Relaxed crystal structures

Sn2P2Se6 (P21/c), relaxed in r2SCAN:
{"group": "P2_1/n", "cell": {"a": 9.993, "b": 7.825, "c": 6.901, "beta": 90.83}, "sites": [["Sn", "4e", 0.2055, 0.3682, 0.9597], ["P", "4e", 0.0684, 0.3969, 0.4472], ["Se", "4e", 0.2643, 0.5087, 0.3932], ["Se", "4e", 0.9691, 0.3053, 0.1762], ["Se", "4e", 0.0602, 0.1935, 0.6629]]}

Sn2P2SeS5 (Pc), relaxed in r2SCAN:
{"group": "Pn", "cell": {"a": 9.975, "b": 7.616, "c": 6.635, "beta": 89.91}, "sites": [["Sn", "2a", 0.208, 0.137, 0.959], ["Sn", "2a", 0.727, 0.3946, 0.0133], ["P", "2a", 0.0857, 0.1356, 0.4518], ["P", "2a", 0.9556, 0.3506, 0.5744], ["S", "2a", 0.2676, 0.2492, 0.4107], ["S", "2a", 0.7685, 0.2601, 0.6159], ["S", "2a", 1.0008, 0.046, 0.194], ["S", "2a", 0.0551, 0.4292, 0.8281], ["S", "2a", 0.0778, 0.9502, 0.6722], ["Se", "2a", 0.9717, 0.5621, 0.3527]]}

SnSi4Se2S4 (I-4m2), relaxed in r2SCAN:
{"group": "I-4m2", "cell": {"a": 7.751, "c": 10.571}, "sites": [["Sn", "2d", 0, 0.5, 0.75], ["Si", "8i", 0.2225, 0, 0.1116], ["S", "8g", 0.2312, 0.2312, 0], ["Se", "4e", 0, 0, 0.2532]]}

Hg2SnSe4 (I-4), relaxed in r2SCAN:
{"group": "I-4", "cell": {"a": 5.87, "c": 11.793}, "sites": [["Sn", "2a", 0, 0, 0], ["Hg", "2b", 0, 0, 0.5], ["Hg", "2c", 0, 0.5, 0.25], ["Se", "8g", 0.2691, 0.2102, 0.1348]]}
